Relaxed crystal structures

Sc6SeS3 (P21/m), relaxed in r2SCAN:
{"group": "P2_1/m", "cell": {"a": 10.696, "b": 3.619, "c": 11.145, "beta": 114.48}, "sites": [["Sc", "2e", 0.0323, 0.25, 0.3982], ["Sc", "2e", 0.2513, 0.25, 0.7647], ["Sc", "2e", 0.407, 0.25, 0.5674], ["Sc", "2e", 0.4356, 0.25, 0.1212], ["Sc", "2e", 0.7714, 0.25, 0.7301], ["Sc", "2e", 0.8911, 0.25, 0.0522], ["Se", "2e", 0.7897, 0.25, 0.4348], ["S", "2e", 0.0228, 0.25, 0.7753], ["S", "2e", 0.4128, 0.25, 0.3411], ["S", "2e", 0.652, 0.25, 0.0605]]}
